Relaxed surfaces of Ho2MoC2 (P42/mnm)

Miller indices refer to the conventional cell with roughly a = 5.6 Å, c = 9.8 Å. A slab's termination, or an adsorbate's site, needn't be the most stable one. Unless it was free, the lattice is the bulk crystal's, which may come from another functional.

A (001) slab (8 C, 8 Ho and 4 Mo atoms), relaxed in r2SCAN:
20
Lattice="5.706 0 0 0 5.706 0 0 0 23.2943" pbc="T T F"
Ho 1.23 1.23 7.629
Ho 4.476 4.476 7.629
C 2.853 2.853 7.821
C 2.853 0 9.11
C 0 2.853 9.11
Mo 3.878 1.828 9.193
Mo 1.828 3.878 9.193
Ho 1.137 1.137 10.718
Ho 4.569 4.569 10.718
C 2.853 2.853 10.751
C 0 0 12.543
Ho 3.99 1.716 12.576
Ho 1.716 3.99 12.576
Mo 1.025 1.025 14.102
Mo 4.681 4.681 14.102
C 2.853 0 14.185
C 0 2.853 14.185
C 0 0 15.474
Ho 4.083 1.623 15.665
Ho 1.623 4.083 15.665

A (001) slab with H added as an adsorbate (8 C, 1 H, 8 Ho and 4 Mo atoms), relaxed in r2SCAN with the first 10 atoms held:
21
Lattice="5.706 0 0 0 5.706 0 0 0 23.2943" pbc="T T F"
Ho 1.23 1.23 6.379
Ho 4.476 4.476 6.379
C 2.853 2.853 6.571
C 2.853 0 7.86
Mo 3.878 1.828 7.943
C 0 2.853 7.86
Mo 1.828 3.878 7.943
Ho 1.137 1.137 9.468
C 2.853 2.853 9.501
Ho 4.569 4.569 9.468
C 0 0 11.299
Ho 3.99 1.716 11.316
Ho 1.716 3.99 11.316
Mo 1.013 1.013 12.842
Mo 4.693 4.693 12.842
C 2.853 0 12.911
C 0 2.853 12.911
C 0 0 14.236
Ho 4.042 1.665 14.387
Ho 1.665 4.042 14.387
H 2.853 2.853 15.801

A (001) slab with OH added as an adsorbate (8 C, 1 H, 8 Ho, 4 Mo and 1 O atoms), relaxed in r2SCAN with the first 10 atoms held:
22
Lattice="5.706 0 0 0 5.706 0 0 0 23.2943" pbc="T T F"
Ho 1.23 1.23 6.379
Ho 4.476 4.476 6.379
C 2.853 2.853 6.571
C 2.853 0 7.86
Mo 3.878 1.828 7.943
C 0 2.853 7.86
Mo 1.828 3.878 7.943
Ho 1.137 1.137 9.468
C 2.853 2.853 9.501
Ho 4.569 4.569 9.468
C 0 0 11.296
Ho 3.991 1.716 11.313
Ho 1.716 3.991 11.313
Mo 1.013 1.013 12.839
Mo 4.693 4.693 12.836
C 5.705 2.852 12.908
C 2.853 5.704 12.908
C 0 0 14.253
Ho 4.034 1.67 14.391
Ho 1.67 4.034 14.391
O 2.856 2.855 15.936
H 2.897 2.897 16.892
